Relaxed structures from a DFT study of these cases:
- the reaction Hhfac → hfac* + H* (by O-H scission; Hhfac = hexafluoroacetylacetone (enol)) on bare Mo(110)
- the reaction Hhfac → C5HF6O2* + H* (by C-H scission; Hhfac = hexafluoroacetylacetone (enol)) on bare Mo(110)
- hexafluoroacetylacetone (enol) adsorbed on bare Mo(110)

They can include metastable forms and reference structures, such as a clean host or a free molecule. Learned potentials proposed many of the starting structures, and made any amorphous part.

A slab (C5F6H2Mo64O2), relaxed in r2SCAN+rVV10 with the first 32 atoms held:
79
Lattice="10.8912 0 0 -3.6304 10.2683 0 0 0 27.5" pbc="T T F"
Mo 0.908 1.284 6
Mo 3.63 1.284 6
Mo 6.353 1.284 6
Mo 9.076 1.284 6
Mo 0 3.851 6
Mo 2.723 3.851 6
Mo 5.446 3.851 6
Mo 8.168 3.851 6
Mo -0.908 6.418 6
Mo 1.815 6.418 6
Mo 4.538 6.418 6
Mo 7.261 6.418 6
Mo -1.815 8.985 6
Mo 0.908 8.985 6
Mo 3.63 8.985 6
Mo 6.353 8.985 6
Mo 0 0 8.223
Mo 2.723 0 8.223
Mo 5.446 0 8.223
Mo 8.168 0 8.223
Mo -0.908 2.567 8.223
Mo 1.815 2.567 8.223
Mo 4.538 2.567 8.223
Mo 7.261 2.567 8.223
Mo -1.815 5.134 8.223
Mo 0.908 5.134 8.223
Mo 3.63 5.134 8.223
Mo 6.353 5.134 8.223
Mo -2.723 7.701 8.223
Mo 0 7.701 8.223
Mo 2.723 7.701 8.223
Mo 5.446 7.701 8.223
Mo 0.906 1.281 10.449
Mo 3.625 1.287 10.436
Mo -0.012 3.839 10.441
Mo 5.443 3.859 10.445
Mo 0.935 9.014 10.4
Mo 3.638 9.001 10.421
Mo 6.357 1.299 10.46
Mo 9.073 1.278 10.458
Mo 2.712 3.866 10.468
Mo 8.162 3.852 10.461
Mo -0.902 6.407 10.479
Mo 1.806 6.421 10.497
Mo 4.522 6.431 10.471
Mo 7.26 6.416 10.458
Mo -1.811 8.968 10.459
Mo 6.361 8.972 10.464
Mo 5.444 0.028 12.545
Mo -0.002 0.003 12.584
Mo 1.786 2.523 12.567
Mo 9.96 2.534 12.564
Mo 4.497 2.576 12.582
Mo 7.251 2.561 12.583
Mo -1.813 5.138 12.578
Mo 3.636 5.057 12.649
Mo 6.329 5.126 12.578
Mo 5.456 7.687 12.585
Mo 8.123 7.714 12.648
Mo -0.019 7.785 12.641
Mo -0.901 10.259 12.581
Mo 4.533 10.25 12.57
Mo 0.888 5.029 12.701
Mo 2.699 7.742 12.661
O 2.361 5.386 14.288
O -0.309 5.599 14.594
C 2.492 6.743 14.632
C -0.119 7.042 14.666
C 1.263 7.539 14.692
F -2.388 7.459 15.226
H 1.374 8.463 15.25
H 0.016 5.14 15.391
F 4.595 6.304 15.647
C -1.088 7.592 15.668
C 3.399 6.895 15.825
F -0.893 8.884 15.925
F 3.623 8.188 16.117
F -1.051 6.926 16.84
F 2.856 6.329 16.929

A slab (C5F6H2Mo64O2), relaxed in r2SCAN+rVV10 with the first 32 atoms held:
79
Lattice="10.8912 0 0 -3.6304 10.2683 0 0 0 27.5" pbc="T T F"
Mo 0.908 1.284 6
Mo 3.63 1.284 6
Mo 6.353 1.284 6
Mo 9.076 1.284 6
Mo 0 3.851 6
Mo 2.723 3.851 6
Mo 5.446 3.851 6
Mo 8.168 3.851 6
Mo -0.908 6.418 6
Mo 1.815 6.418 6
Mo 4.538 6.418 6
Mo 7.261 6.418 6
Mo -1.815 8.985 6
Mo 0.908 8.985 6
Mo 3.63 8.985 6
Mo 6.353 8.985 6
Mo 0 0 8.223
Mo 2.723 0 8.223
Mo 5.446 0 8.223
Mo 8.168 0 8.223
Mo -0.908 2.567 8.223
Mo 1.815 2.567 8.223
Mo 4.538 2.567 8.223
Mo 7.261 2.567 8.223
Mo -1.815 5.134 8.223
Mo 0.908 5.134 8.223
Mo 3.63 5.134 8.223
Mo 6.353 5.134 8.223
Mo -2.723 7.701 8.223
Mo 0 7.701 8.223
Mo 2.723 7.701 8.223
Mo 5.446 7.701 8.223
Mo 2.75 3.88 10.4
Mo 5.454 3.866 10.421
Mo -0.909 6.415 10.449
Mo 1.81 6.421 10.436
Mo -1.827 8.974 10.442
Mo 3.628 8.993 10.445
Mo 0.912 1.273 10.479
Mo 3.621 1.287 10.498
Mo 6.337 1.297 10.471
Mo 9.075 1.282 10.458
Mo 0.004 3.834 10.459
Mo 8.176 3.837 10.464
Mo 4.542 6.433 10.46
Mo 7.257 6.412 10.458
Mo 0.896 9.001 10.468
Mo 6.346 8.986 10.46
Mo 3.629 5.162 12.545
Mo 0.002 0.004 12.578
Mo 7.271 2.553 12.585
Mo 1.795 2.651 12.64
Mo -1.816 5.137 12.584
Mo 0.914 5.127 12.581
Mo 6.348 5.117 12.57
Mo -0.029 7.658 12.568
Mo 2.682 7.711 12.583
Mo 5.435 7.696 12.583
Mo 8.146 7.669 12.564
Mo 1.822 10.192 12.649
Mo 4.515 10.26 12.579
Mo 4.515 2.608 12.662
Mo 9.937 2.58 12.65
Mo -0.927 10.164 12.703
O 4.177 0.256 14.288
O 1.507 0.467 14.596
C 4.307 1.613 14.632
C 1.696 1.91 14.666
C 3.078 2.408 14.692
F -0.573 2.327 15.222
H 3.189 3.333 15.249
H 1.833 0.01 15.394
F 6.412 1.177 15.647
C 0.727 2.462 15.666
C 5.215 1.766 15.825
F 0.921 3.755 15.92
F 5.436 3.058 16.119
F 0.762 1.798 16.839
F 4.672 1.197 16.929

A slab (C5F6H2Mo64O2), relaxed in r2SCAN+rVV10 with the first 32 atoms held:
79
Lattice="10.8912 0 0 -3.6304 10.2683 0 0 0 27.5" pbc="T T F"
Mo 0.908 1.284 6
Mo 3.63 1.284 6
Mo 6.353 1.284 6
Mo 9.076 1.284 6
Mo 0 3.851 6
Mo 2.723 3.851 6
Mo 5.446 3.851 6
Mo 8.168 3.851 6
Mo -0.908 6.418 6
Mo 1.815 6.418 6
Mo 4.538 6.418 6
Mo 7.261 6.418 6
Mo -1.815 8.985 6
Mo 0.908 8.985 6
Mo 3.63 8.985 6
Mo 6.353 8.985 6
Mo 0 0 8.223
Mo 2.723 0 8.223
Mo 5.446 0 8.223
Mo 8.168 0 8.223
Mo -0.908 2.567 8.223
Mo 1.815 2.567 8.223
Mo 4.538 2.567 8.223
Mo 7.261 2.567 8.223
Mo -1.815 5.134 8.223
Mo 0.908 5.134 8.223
Mo 3.63 5.134 8.223
Mo 6.353 5.134 8.223
Mo -2.723 7.701 8.223
Mo 0 7.701 8.223
Mo 2.723 7.701 8.223
Mo 5.446 7.701 8.223
Mo 0.883 1.266 10.425
Mo 3.619 1.264 10.423
Mo 8.174 3.845 10.448
Mo 4.551 6.439 10.438
Mo 0.913 8.982 10.446
Mo 6.325 1.305 10.471
Mo 9.064 1.289 10.456
Mo 0.01 3.842 10.468
Mo 2.727 3.861 10.47
Mo 5.435 3.856 10.46
Mo -0.88 6.402 10.461
Mo 1.825 6.413 10.457
Mo 7.269 6.412 10.457
Mo -1.809 8.972 10.457
Mo 3.628 8.997 10.457
Mo 6.355 8.981 10.463
Mo 5.426 0.022 12.583
Mo 1.801 2.523 12.582
Mo 7.26 2.581 12.577
Mo 9.94 2.558 12.618
Mo -1.796 5.141 12.569
Mo 6.391 5.136 12.565
Mo 3.684 5.205 12.599
Mo -2.708 7.698 12.584
Mo 0.034 7.684 12.59
Mo 2.728 7.734 12.569
Mo 5.462 7.73 12.571
Mo -0.898 10.237 12.554
Mo 4.528 10.261 12.58
Mo 7.26 10.253 12.558
Mo 4.487 2.605 12.755
Mo 0.893 5.137 12.764
C 2.854 2.687 14.739
C 1.484 3.224 14.659
C 4.037 3.546 14.743
O 1.285 4.606 14.709
O 3.74 4.954 14.765
H 2.761 5.035 15.01
F -0.805 2.696 15.051
H 2.959 1.749 15.272
C 0.488 2.544 15.556
F 0.678 1.224 15.678
F 6.16 4.024 15.673
C 5.039 3.291 15.841
F 5.398 1.994 15.887
F 0.44 3.064 16.782
F 4.551 3.612 17.054

A slab (C5F6H2Mo64O2), relaxed in r2SCAN+rVV10 with the first 32 atoms held:
79
Lattice="10.8912 0 0 -3.6304 10.2683 0 0 0 27.5" pbc="T T F"
Mo 0.908 1.284 6
Mo 3.63 1.284 6
Mo 6.353 1.284 6
Mo 9.076 1.284 6
Mo 0 3.851 6
Mo 2.723 3.851 6
Mo 5.446 3.851 6
Mo 8.168 3.851 6
Mo -0.908 6.418 6
Mo 1.815 6.418 6
Mo 4.538 6.418 6
Mo 7.261 6.418 6
Mo -1.815 8.985 6
Mo 0.908 8.985 6
Mo 3.63 8.985 6
Mo 6.353 8.985 6
Mo 0 0 8.223
Mo 2.723 0 8.223
Mo 5.446 0 8.223
Mo 8.168 0 8.223
Mo -0.908 2.567 8.223
Mo 1.815 2.567 8.223
Mo 4.538 2.567 8.223
Mo 7.261 2.567 8.223
Mo -1.815 5.134 8.223
Mo 0.908 5.134 8.223
Mo 3.63 5.134 8.223
Mo 6.353 5.134 8.223
Mo -2.723 7.701 8.223
Mo 0 7.701 8.223
Mo 2.723 7.701 8.223
Mo 5.446 7.701 8.223
Mo 3.623 1.287 10.448
Mo -0.008 3.822 10.425
Mo -0.922 6.4 10.424
Mo 7.256 6.421 10.446
Mo 3.646 9.003 10.437
Mo 0.917 1.273 10.456
Mo 6.345 1.289 10.457
Mo 9.073 1.284 10.463
Mo 2.712 3.857 10.468
Mo 5.422 3.871 10.462
Mo 8.154 3.853 10.458
Mo 1.823 6.425 10.47
Mo 4.531 6.425 10.456
Mo -1.785 8.965 10.471
Mo 0.916 8.977 10.46
Mo 6.366 8.987 10.457
Mo 2.737 0.004 12.577
Mo 5.435 0.036 12.564
Mo 8.19 0.025 12.571
Mo 1.822 2.524 12.618
Mo 4.539 2.588 12.569
Mo 7.254 2.58 12.585
Mo 9.971 2.562 12.558
Mo 0.871 5.106 12.582
Mo 9.044 5.133 12.555
Mo 6.326 5.161 12.591
Mo -2.695 7.69 12.583
Mo 5.476 7.717 12.569
Mo 2.771 7.776 12.599
Mo 7.258 10.257 12.58
Mo 3.638 5.123 12.763
Mo 0.053 7.666 12.755
C 1.64 5.042 14.659
O 3.009 5.317 14.709
C 0.675 6.153 14.739
C 1.089 7.556 14.743
O 2.516 7.747 14.764
H 2.92 6.851 15.01
F 1.908 2.708 15.052
H -0.244 5.938 15.272
C 1.332 3.876 15.557
F 0.024 3.613 15.678
F 0.828 9.715 15.677
C 0.514 8.413 15.842
F -0.829 8.317 15.888
F 1.837 4.005 16.782
F 0.979 8.058 17.055

A slab (C5F6H2Mo64O2), relaxed in r2SCAN+rVV10 with the first 32 atoms held:
79
Lattice="10.8912 0 0 -3.6304 10.2683 0 0 0 27.5" pbc="T T F"
Mo 0.908 1.284 6
Mo 3.63 1.284 6
Mo 6.353 1.284 6
Mo 9.076 1.284 6
Mo 0 3.851 6
Mo 2.723 3.851 6
Mo 5.446 3.851 6
Mo 8.168 3.851 6
Mo -0.908 6.418 6
Mo 1.815 6.418 6
Mo 4.538 6.418 6
Mo 7.261 6.418 6
Mo -1.815 8.985 6
Mo 0.908 8.985 6
Mo 3.63 8.985 6
Mo 6.353 8.985 6
Mo 0 0 8.223
Mo 2.723 0 8.223
Mo 5.446 0 8.223
Mo 8.168 0 8.223
Mo -0.908 2.567 8.223
Mo 1.815 2.567 8.223
Mo 4.538 2.567 8.223
Mo 7.261 2.567 8.223
Mo -1.815 5.134 8.223
Mo 0.908 5.134 8.223
Mo 3.63 5.134 8.223
Mo 6.353 5.134 8.223
Mo -2.723 7.701 8.223
Mo 0 7.701 8.223
Mo 2.723 7.701 8.223
Mo 5.446 7.701 8.223
Mo 0.916 1.299 10.422
Mo 9.103 1.313 10.4
Mo 5.443 3.848 10.45
Mo 8.162 3.855 10.436
Mo -0.91 6.426 10.444
Mo 4.527 6.407 10.442
Mo 3.638 1.27 10.464
Mo 6.358 1.267 10.46
Mo 2.719 3.845 10.458
Mo 0.004 3.866 10.46
Mo 1.809 6.418 10.46
Mo 7.249 6.434 10.468
Mo -1.831 8.998 10.471
Mo 0.907 8.983 10.458
Mo 3.635 8.974 10.479
Mo 6.344 8.988 10.497
Mo -0.908 2.594 12.545
Mo 5.399 0.013 12.649
Mo 8.149 0.08 12.641
Mo 1.81 2.549 12.571
Mo 4.536 2.57 12.585
Mo 7.266 2.561 12.58
Mo 0.897 5.128 12.582
Mo 3.608 5.103 12.565
Mo 6.322 5.092 12.569
Mo 9.036 5.144 12.582
Mo 8.176 7.624 12.648
Mo -0.023 7.693 12.578
Mo 2.726 7.704 12.577
Mo -0.898 10.254 12.586
Mo 10.866 0.043 12.662
Mo 5.427 7.597 12.705
O 6.903 7.966 14.287
O 4.234 8.168 14.6
C 7.031 9.323 14.634
C 4.419 9.611 14.669
C 5.799 10.113 14.695
F 2.149 10.024 15.226
H 9.537 0.771 15.25
H 4.56 7.713 15.399
F -1.749 8.898 15.64
C 3.448 10.162 15.668
C -2.95 9.477 15.825
F 7.27 1.188 15.921
F 0.894 0.502 16.122
F 3.487 9.5 16.842
F 7.408 8.9 16.928

A slab (C5F6H2Mo64O2), relaxed in r2SCAN+rVV10 with the first 32 atoms held:
79
Lattice="10.8912 0 0 -3.6304 10.2683 0 0 0 27.5" pbc="T T F"
Mo 0.908 1.284 6
Mo 3.63 1.284 6
Mo 6.353 1.284 6
Mo 9.076 1.284 6
Mo 0 3.851 6
Mo 2.723 3.851 6
Mo 5.446 3.851 6
Mo 8.168 3.851 6
Mo -0.908 6.418 6
Mo 1.815 6.418 6
Mo 4.538 6.418 6
Mo 7.261 6.418 6
Mo -1.815 8.985 6
Mo 0.908 8.985 6
Mo 3.63 8.985 6
Mo 6.353 8.985 6
Mo 0 0 8.223
Mo 2.723 0 8.223
Mo 5.446 0 8.223
Mo 8.168 0 8.223
Mo -0.908 2.567 8.223
Mo 1.815 2.567 8.223
Mo 4.538 2.567 8.223
Mo 7.261 2.567 8.223
Mo -1.815 5.134 8.223
Mo 0.908 5.134 8.223
Mo 3.63 5.134 8.223
Mo 6.353 5.134 8.223
Mo -2.723 7.701 8.223
Mo 0 7.701 8.223
Mo 2.723 7.701 8.223
Mo 5.446 7.701 8.223
Mo 0.905 1.272 10.444
Mo 6.354 1.285 10.437
Mo 8.159 3.856 10.449
Mo 1.833 6.441 10.406
Mo 4.546 6.431 10.423
Mo 0.898 8.989 10.443
Mo 3.608 1.302 10.477
Mo 9.072 1.282 10.456
Mo 0.016 3.84 10.469
Mo 2.708 3.852 10.497
Mo 5.432 3.861 10.468
Mo -0.902 6.4 10.462
Mo 7.266 6.409 10.464
Mo -1.818 8.983 10.458
Mo 3.63 8.994 10.457
Mo 6.352 8.983 10.459
Mo 9.961 2.542 12.509
Mo 2.72 7.725 12.546
Mo 5.417 0.01 12.582
Mo 4.58 2.497 12.615
Mo 7.233 2.559 12.585
Mo 6.369 5.121 12.594
Mo 9.033 5.126 12.63
Mo 3.609 5.212 12.64
Mo 0.002 7.689 12.583
Mo 5.453 7.7 12.569
Mo 8.163 7.711 12.586
Mo -0.947 10.253 12.578
Mo 4.528 10.266 12.584
Mo 7.247 10.259 12.589
Mo 0.878 5.189 12.66
Mo 1.791 2.474 12.798
O 3.366 3.006 14.226
C 3.485 4.343 14.64
C 0.897 4.565 14.749
C 2.252 5.118 14.704
O 0.897 3.121 14.893
H -0.019 2.819 15.03
H 2.357 6.07 15.214
F 5.695 4.061 15.481
F -1.335 4.859 15.468
C 4.449 4.503 15.783
C -0.033 5.181 15.757
F 0.052 6.516 15.781
F 4.564 5.793 16.141
F 4.06 3.814 16.87
F 0.177 4.735 17.006

A slab (C5F6H2Mo64O2), relaxed in r2SCAN+rVV10 with the first 32 atoms held:
79
Lattice="10.8912 0 0 -3.6304 10.2683 0 0 0 27.5" pbc="T T F"
Mo 0.908 1.284 6
Mo 3.63 1.284 6
Mo 6.353 1.284 6
Mo 9.076 1.284 6
Mo 0 3.851 6
Mo 2.723 3.851 6
Mo 5.446 3.851 6
Mo 8.168 3.851 6
Mo -0.908 6.418 6
Mo 1.815 6.418 6
Mo 4.538 6.418 6
Mo 7.261 6.418 6
Mo -1.815 8.985 6
Mo 0.908 8.985 6
Mo 3.63 8.985 6
Mo 6.353 8.985 6
Mo 0 0 8.223
Mo 2.723 0 8.223
Mo 5.446 0 8.223
Mo 8.168 0 8.223
Mo -0.908 2.567 8.223
Mo 1.815 2.567 8.223
Mo 4.538 2.567 8.223
Mo 7.261 2.567 8.223
Mo -1.815 5.134 8.223
Mo 0.908 5.134 8.223
Mo 3.63 5.134 8.223
Mo 6.353 5.134 8.223
Mo -2.723 7.701 8.223
Mo 0 7.701 8.223
Mo 2.723 7.701 8.223
Mo 5.446 7.701 8.223
Mo 0.886 1.276 10.44
Mo 6.353 1.294 10.441
Mo 9.059 1.274 10.443
Mo 1.84 6.446 10.409
Mo 4.542 6.435 10.42
Mo -1.816 8.984 10.444
Mo 0.907 8.99 10.435
Mo 3.626 1.301 10.453
Mo 0.008 3.836 10.503
Mo 8.168 3.844 10.47
Mo 2.713 3.85 10.511
Mo 5.427 3.869 10.469
Mo -0.913 6.404 10.451
Mo 7.268 6.404 10.459
Mo 3.633 8.988 10.452
Mo 6.35 8.978 10.455
Mo 2.743 7.736 12.544
Mo 5.403 0.023 12.567
Mo 8.191 0.012 12.604
Mo 4.553 2.496 12.644
Mo 7.245 2.568 12.587
Mo 6.361 5.123 12.586
Mo 0.868 5.277 12.623
Mo -2.713 7.693 12.583
Mo 0.008 7.69 12.583
Mo 5.439 7.698 12.571
Mo -0.929 10.233 12.56
Mo 7.263 10.226 12.556
Mo 1.794 2.404 12.728
Mo -0.88 2.565 12.656
Mo 3.6 5.186 12.679
Mo 8.998 5.169 12.674
H 8.494 1.665 13.733
O 3.266 2.821 14.249
O 0.507 3.006 14.295
C 3.33 4.171 14.628
C 0.704 4.356 14.599
C 2.058 4.893 14.69
F -1.593 4.786 15.065
H 2.112 5.813 15.262
F 5.446 3.817 15.642
C -0.298 4.843 15.603
C 4.222 4.35 15.83
F -0.107 6.111 15.966
F 4.386 5.653 16.123
F -0.36 4.094 16.701
F 3.711 3.755 16.926

A slab (C5F6H2Mo64O2), relaxed in r2SCAN+rVV10 with the first 32 atoms held:
79
Lattice="10.8912 0 0 -3.6304 10.2683 0 0 0 27.5" pbc="T T F"
Mo 0.908 1.284 6
Mo 3.63 1.284 6
Mo 6.353 1.284 6
Mo 9.076 1.284 6
Mo 0 3.851 6
Mo 2.723 3.851 6
Mo 5.446 3.851 6
Mo 8.168 3.851 6
Mo -0.908 6.418 6
Mo 1.815 6.418 6
Mo 4.538 6.418 6
Mo 7.261 6.418 6
Mo -1.815 8.985 6
Mo 0.908 8.985 6
Mo 3.63 8.985 6
Mo 6.353 8.985 6
Mo 0 0 8.223
Mo 2.723 0 8.223
Mo 5.446 0 8.223
Mo 8.168 0 8.223
Mo -0.908 2.567 8.223
Mo 1.815 2.567 8.223
Mo 4.538 2.567 8.223
Mo 7.261 2.567 8.223
Mo -1.815 5.134 8.223
Mo 0.908 5.134 8.223
Mo 3.63 5.134 8.223
Mo 6.353 5.134 8.223
Mo -2.723 7.701 8.223
Mo 0 7.701 8.223
Mo 2.723 7.701 8.223
Mo 5.446 7.701 8.223
Mo 3.606 1.265 10.444
Mo 8.167 3.842 10.444
Mo -0.023 3.853 10.431
Mo -0.905 6.423 10.437
Mo 1.833 6.402 10.443
Mo 4.541 6.436 10.445
Mo 0.922 8.984 10.432
Mo 0.897 1.276 10.487
Mo 6.338 1.291 10.468
Mo 9.08 1.277 10.461
Mo 2.763 3.857 10.452
Mo 5.446 3.865 10.455
Mo 7.261 6.416 10.464
Mo -1.82 8.981 10.464
Mo 3.633 8.988 10.454
Mo 6.348 8.99 10.46
Mo 7.284 2.568 12.601
Mo 9.909 2.596 12.623
Mo 1.696 2.716 12.593
Mo -1.796 5.128 12.587
Mo 0.87 5.133 12.562
Mo 6.349 5.11 12.563
Mo -0.012 7.719 12.572
Mo 2.747 7.672 12.607
Mo 5.489 7.697 12.575
Mo 8.165 7.662 12.57
Mo -0.86 10.138 12.624
Mo 4.569 10.242 12.613
Mo 1.813 10.261 12.596
Mo -0.003 0.041 12.669
Mo 4.541 2.497 12.702
Mo 3.622 5.179 12.669
H 3.094 9.335 13.705
O 1.509 0.33 14.24
C 3.074 2.179 14.221
C 1.817 1.645 14.594
C 4.03 3.137 14.723
O 3.689 4.551 14.807
H 2.888 4.661 15.344
F -0.243 1.952 15.715
C 1.095 2.081 15.839
C 4.852 2.805 15.938
F 5.155 1.499 15.987
F 6.01 3.497 15.972
F 1.346 3.385 16.117
F 1.457 1.37 16.913
F 4.194 3.109 17.081
